Relaxed surfaces of CuAlS2 (I-42d)

Miller indices refer to the conventional cell with roughly a = 5.3 Å, c = 10.4 Å. A slab's termination, or an adsorbate's site, needn't be the most stable one. Unless it was free, the lattice is the bulk crystal's, which may come from another functional.

A (101) slab (6 Al, 6 Cu and 12 S atoms), relaxed in r2SCAN+rVV10 with the first 8 atoms held:
24
Lattice="5.2628 0 0 -2.6314 5.8115 0 0 0 27.5878" pbc="T T F"
S 1.316 0.538 11.762
Al 0 4.62 12.306
S -1.268 2.869 12.893
Al 0 1.119 13.479
S 1.316 5.201 14.023
Cu 2.631 3.429 14.652
S 1.268 1.678 15.239
Cu 0 5.739 15.825
S 1.32 2.93 7.027
S -1.343 5.199 8.017
Al 2.236 1.352 8.167
Al 0.017 3.563 8.687
S 4.032 1.756 9.388
Cu -2.525 5.765 9.889
S 1.274 4.082 10.523
Cu 2.624 2.318 11.093
S -1.339 3.987 16.461
Al -0.008 2.262 17.007
S 4.006 0.467 17.588
Al 2.713 4.573 18.313
S 1.405 2.732 18.729
Cu 2.334 0.627 19.035
Cu -0.101 3.885 19.713
S -1.67 5.19 20.259

A (110) slab (6 Al, 6 Cu and 12 S atoms), relaxed in r2SCAN+rVV10:
24
Lattice="6.3795 0 0 -2.0379 6.0452 0 0 0 23.5114" pbc="T T F"
S 2.208 5.243 6.678
S -0.008 2.246 7.086
Al 5.952 0.127 7.602
Cu 1.964 3.264 7.608
Cu 1.428 5.912 8.703
Al -0.971 3.038 8.936
S -0.874 5.289 8.894
S 3.305 2.194 9.03
S 0.063 2.291 10.824
S 2.234 5.224 10.795
Cu -1.989 6.043 10.756
Al 2.217 2.965 10.854
S 3.252 2.202 12.716
S -0.956 5.313 12.687
Al 1.198 5.987 12.658
Cu -0.97 3.02 12.755
S 2.286 5.217 14.482
Al 0.048 0.016 14.575
S 0.145 2.266 14.617
Cu 2.447 2.889 14.809
Cu 2.983 0.242 15.903
Al 4.933 3.149 15.909
S -1.027 5.269 16.426
S 3.227 2.22 16.834

A (102) slab (12 Al, 12 Cu and 24 S atoms), relaxed in r2SCAN+rVV10:
48
Lattice="5.2628 0 0 0 14.7711 0 0 0 23.4383" pbc="T T F"
S 3.902 1.789 6.676
S 4.052 5.438 6.833
S 3.863 12.878 6.901
S 3.95 9.092 7.097
Cu 4.898 14.753 7.542
Al 4.833 3.479 7.581
Cu 4.902 11.074 7.61
Al 4.884 7.237 7.792
Cu 2.99 1.78 8.748
Cu 2.826 5.422 8.788
Al 2.76 12.919 8.775
S 1.352 3.603 8.939
Al 2.674 9.284 8.933
S 1.412 14.769 8.927
S 1.488 7.302 8.956
S 1.391 11.084 8.969
Cu 0.053 7.33 10.729
Al 0.073 14.673 10.733
S 4.026 1.784 10.804
Al 0.113 3.58 10.83
S 4.039 5.41 10.765
S 3.952 9.16 10.801
Cu 0.017 11.042 10.798
S 3.951 12.906 10.753
Al 2.744 5.509 12.609
S 1.394 7.305 12.634
Cu 2.649 12.818 12.64
S 1.321 14.699 12.637
Cu 2.684 1.758 12.709
S 1.407 3.679 12.673
Al 2.704 9.186 12.705
S 1.319 10.954 12.686
S 4.12 1.786 14.482
S 3.983 5.486 14.499
S 4.044 9.09 14.511
S 4.023 12.776 14.469
Al 0.042 14.575 14.505
Cu 0.195 3.666 14.65
Cu 0.359 7.308 14.691
Al 0.129 10.94 14.663
Al 2.253 1.852 15.646
Cu 2.271 12.786 15.828
Al 2.202 5.61 15.857
Cu 2.266 9.106 15.897
S 1.319 14.768 16.341
S 1.232 10.982 16.537
S 1.421 3.651 16.605
S 1.27 7.299 16.762

A (211) slab (10 Al, 10 Cu and 20 S atoms), relaxed in r2SCAN+rVV10 with the first 16 atoms held:
40
Lattice="6.3795 0 0 -0.1329 9.8018 0 0 0 25.3498" pbc="T T F"
Al 1.019 2.09 10.513
S 5.281 2.776 10.758
Al 6.247 8.389 11.087
S 4.129 9.05 11.394
Cu 5.228 4.886 11.66
S 3.07 5.598 11.989
Cu 4.209 1.383 12.234
S 2.051 2.121 12.5
Al 3.057 7.682 12.808
S 0.939 8.369 13.053
Al 2.038 4.18 13.382
S 6.3 4.84 13.69
Cu 1.019 0.677 13.955
S 5.241 1.389 14.284
Cu 6.247 6.976 14.529
S 4.089 7.714 14.795
S 5.055 4.303 7.252
S 4.076 0.764 7.496
Cu 0.64 3.842 7.908
S 2.94 7.138 8.229
Cu 5.884 0.258 8.453
Al 4.324 2.619 8.633
Al 4.674 5.985 8.675
S 2.252 3.455 9.215
Cu 3.352 9.162 9.213
S 1.06 9.769 9.73
Cu 2.218 5.711 9.814
S -0.069 6.316 10.178
Al 5.256 3.45 15.166
S 3.137 4.233 15.35
Al 4.111 9.772 15.749
S 2.113 0.688 16.029
Cu 1.71 2.864 16.351
Cu 3.349 6.266 16.495
S 1.028 6.882 16.589
Al 0.542 9.008 16.834
S 6.152 3.496 17.21
Al 5.718 5.672 17.527
S 5.126 9.779 17.697
S 4.039 6.302 18.609

A (101) slab (10 Al, 10 Cu and 20 S atoms), relaxed in r2SCAN+rVV10 with the first 16 atoms held:
40
Lattice="5.2628 0 0 -2.6314 5.8115 0 0 0 36.9726" pbc="T T F"
S 1.316 5.201 14.023
Cu 2.631 3.429 14.652
S 1.268 1.678 15.239
Cu 0 5.739 15.825
S -1.316 3.966 16.455
Al 0 2.237 16.999
S 3.995 0.486 17.585
Al 2.631 4.547 18.172
S 1.316 2.818 18.715
Cu 2.631 1.046 19.345
S -1.364 5.106 19.931
Cu 0 3.356 20.518
S 3.947 1.583 21.147
Al 2.631 5.666 21.691
S 1.364 3.915 22.277
Al 2.631 2.164 22.864
S 1.322 2.947 6.991
S -1.342 5.215 7.979
Al 2.237 1.368 8.13
Al 0.017 3.578 8.649
S 4.036 1.771 9.35
Cu -2.523 5.779 9.85
S 1.276 4.096 10.487
Cu 2.626 2.33 11.051
S 1.32 0.554 11.72
Al 0.012 4.625 12.273
S -1.298 2.884 12.866
Al -0.006 1.132 13.457
S 1.314 0.427 23.435
Cu 0.017 4.477 24.051
S 3.923 2.721 24.631
Cu 0.013 0.974 25.254
S 1.31 5.026 25.86
Al 2.65 3.305 26.4
S 1.401 1.512 26.994
Al 0.105 5.614 27.715
S -1.206 3.775 28.127
Cu -0.276 1.672 28.434
Cu 2.552 4.925 29.112
S 3.617 0.421 29.66
